Relaxed surfaces of Cd4AsP3 (P21)

Miller indices refer to the conventional cell with roughly a = 5.8 Å, b = 7.7 Å, c = 7.8 Å, beta = 90.0°. A slab's termination, or an adsorbate's site, needn't be the most stable one. Unless it was free, the lattice is the bulk crystal's, which may come from another functional.

A (001) slab (4 As, 16 Cd and 12 P atoms), relaxed in r2SCAN+rVV10:
32
Lattice="5.8297 0 0 0 7.6264 0 0 0 28.3423" pbc="T T F"
As 5.099 4.176 7.337
P 3.672 0.397 7.515
Cd 2.853 2.715 7.794
Cd 0.041 6.583 7.758
P 0.698 3.359 9.002
P 2.232 7.18 8.972
Cd 3.402 4.99 9.438
Cd 5.351 1.185 9.495
Cd 2.584 1.03 11.069
Cd 0.396 4.89 11.061
P 3.633 3.354 11.469
P 5.035 7.125 11.479
P 2.191 4.24 12.898
As 0.74 0.456 12.955
Cd 5.548 2.864 13.18
Cd 3.192 6.575 13.3
Cd 2.579 2.762 15.043
Cd 0.222 6.677 15.163
P 3.58 0.427 15.444
As 5.031 4.269 15.388
P 0.736 3.312 16.863
P 2.137 7.167 16.873
Cd 5.375 1.077 17.281
Cd 3.187 4.843 17.273
Cd 0.419 4.999 18.847
Cd 2.369 1.177 18.905
P 5.072 7.172 19.34
P 3.538 3.367 19.37
Cd 2.917 6.529 20.548
Cd 5.729 2.77 20.584
P 2.099 4.21 20.828
As 0.671 0.363 21.006

A (001) slab (4 As, 16 Cd and 12 P atoms), relaxed in r2SCAN+rVV10:
32
Lattice="5.8297 0 0 0 7.6264 0 0 0 28.4096" pbc="T T F"
P 3.639 3.462 7.514
P 5.04 7.173 7.458
Cd 2.973 1.086 7.647
Cd 0.03 4.863 7.788
As 0.741 0.466 8.958
P 2.214 4.266 9.005
Cd 5.27 2.64 9.481
Cd 3.38 6.476 9.474
Cd 2.45 2.765 11.12
Cd 0.366 6.629 11.145
P 3.627 0.49 11.522
As 4.994 4.319 11.539
P 2.174 7.23 12.944
P 0.702 3.357 13.006
Cd 5.546 1.01 13.296
Cd 3.049 4.857 13.353
Cd 2.692 1.044 15.057
Cd 0.195 4.823 15.114
P 5.039 7.17 15.404
P 3.567 3.416 15.466
As 0.746 0.505 16.87
P 2.114 4.303 16.887
Cd 5.375 2.816 17.265
Cd 3.291 6.578 17.29
Cd 2.361 2.663 18.936
Cd 0.471 6.453 18.929
P 3.527 0.453 19.405
As 5 4.279 19.452
Cd 5.71 1.05 20.622
Cd 2.768 4.899 20.762
P 2.102 7.275 20.895
P 0.701 3.36 20.952

A (100) slab (4 As, 16 Cd and 12 P atoms), relaxed in r2SCAN+rVV10 with the first 16 atoms held:
32
Lattice="7.6264 0 0 0 7.8442 0 0 0 24.639" pbc="T T F"
P 7.192 2.635 10.171
P 4.268 6.557 10.163
Cd 2.775 0.831 10.585
Cd 1.028 4.719 10.704
Cd 4.841 3.059 11.078
Cd 6.588 6.947 11.197
P 0.455 1.221 11.619
P 3.379 5.143 11.611
As 4.292 1.212 13.02
P 7.14 5.097 13.047
Cd 2.845 6.883 13.531
Cd 1.012 3.02 13.553
Cd 6.658 0.873 14.08
Cd 4.825 4.736 14.059
P 3.326 2.659 14.565
As 0.479 6.544 14.592
As 4.331 1.272 6.903
P 7.107 5.071 7.006
Cd 2.831 7.224 7.837
Cd 1.067 3.357 7.9
Cd 6.459 0.816 8.331
Cd 5.011 4.666 8.339
P 3.379 2.599 8.61
As 0.431 6.494 8.624
P 7.228 2.56 16.112
P 4.214 6.471 16.102
Cd 2.59 0.702 16.317
Cd 1.257 4.566 16.407
Cd 4.916 3.347 16.816
Cd 6.492 7.282 16.855
P 0.479 1.192 17.638
P 3.366 5.127 17.665

A (111) slab (6 As, 24 Cd and 18 P atoms), relaxed in r2SCAN+rVV10 with the first 19 atoms held:
48
Lattice="9.5993 0 0 3.5584 9.1214 0 0 0 26.0232" pbc="T T F"
Cd 5.23 0.305 10.866
Cd 8.502 2.832 10.867
Cd 0.15 0.157 11.173
Cd 3.294 2.666 11.256
P 2.604 0.158 11.872
Cd 7.042 6.822 11.946
Cd 11.587 6.664 12.27
As 9.967 4.462 12.376
P 4.405 5.935 12.661
P 10.106 8.698 12.93
P 8.137 1.102 13.12
P 4.229 3.859 13.4
Cd 6.699 3.22 13.705
P 8.265 5.387 13.665
As 2.436 0.484 14.169
Cd 1.603 3.01 14.166
Cd 5.248 7.063 14.848
Cd 4.961 0.469 14.85
Cd 9.768 6.915 15.156
P 6.051 2.604 7.737
Cd 3.911 4.019 7.798
Cd 8.099 4.024 8.065
As 4.006 6.831 8.122
Cd 6.77 0.172 8.237
Cd 5.497 9.034 8.488
P 7.953 8.32 8.607
P 10.016 2.074 8.791
P 1.957 3.554 9.288
P 7.883 6.283 9.439
P 11.942 7.748 9.51
Cd 10.353 5.734 9.786
As 5.943 2.899 10.118
Cd 5.221 5.565 10.114
Cd 9.436 0.342 15.232
Cd 3.398 4.338 15.94
P 12.259 6.919 15.985
Cd 7.95 4.165 16.174
As 6.301 2.108 16.54
P 10.385 3.568 16.645
P 6.677 6.269 16.782
P 8.211 7.766 17.231
P 0.72 1.513 17.44
Cd 3.192 0.841 17.594
P 4.575 3.027 17.825
Cd 7.966 0.577 17.916
Cd 10.053 5.846 18.016
Cd 4.814 5.613 18.322
As 12.246 7.176 18.372

A (11-1) slab (6 As, 24 Cd and 18 P atoms), relaxed in r2SCAN+rVV10 with the first 19 atoms held:
48
Lattice="9.5993 0 0 -3.5224 9.0975 0 0 0 26.076" pbc="T T F"
Cd 6.681 4.992 10.899
Cd 3.483 7.537 10.889
Cd -1.571 7.745 11.183
Cd 1.585 5.295 11.305
P 0.847 7.735 12.011
Cd 5.212 1.098 12.08
Cd 0.132 1.296 12.357
P 8.119 3.457 12.471
P 2.586 1.908 12.695
P 4.707 8.35 12.976
As 6.409 6.774 13.162
As 2.418 4.077 13.519
P 6.53 2.554 13.714
Cd 4.943 4.666 13.861
Cd -0.264 4.926 14.194
P 0.67 7.38 14.186
Cd 3.465 0.786 14.882
Cd 3.141 7.338 14.893
Cd 8.01 0.994 15.177
Cd 2.195 3.739 7.744
P 4.251 5.296 7.88
Cd 6.404 4.008 8.035
P 2.234 1.111 8.348
Cd 5.058 7.749 8.271
Cd 0.158 8.061 8.485
P 2.635 8.613 8.638
P -1.411 5.948 8.845
As 0.221 4.374 9.294
P 0.585 0.226 9.547
As 6.029 1.679 9.471
Cd 8.546 2.194 9.889
P 4.187 5 10.121
Cd 3.398 2.442 10.231
Cd -1.831 7.536 15.343
P 0.893 0.987 16.017
Cd 1.52 3.581 16.055
Cd 6.098 3.754 16.325
P 4.432 5.727 16.586
P -1.058 4.324 16.701
P 4.861 1.622 16.816
As 6.496 0.076 17.342
As -1.141 6.414 17.72
Cd 1.422 6.976 17.705
Cd 5.947 7.388 17.821
P 2.848 4.843 17.872
Cd 8.366 2.11 18.075
P 0.82 0.684 18.254
Cd 2.948 2.16 18.325
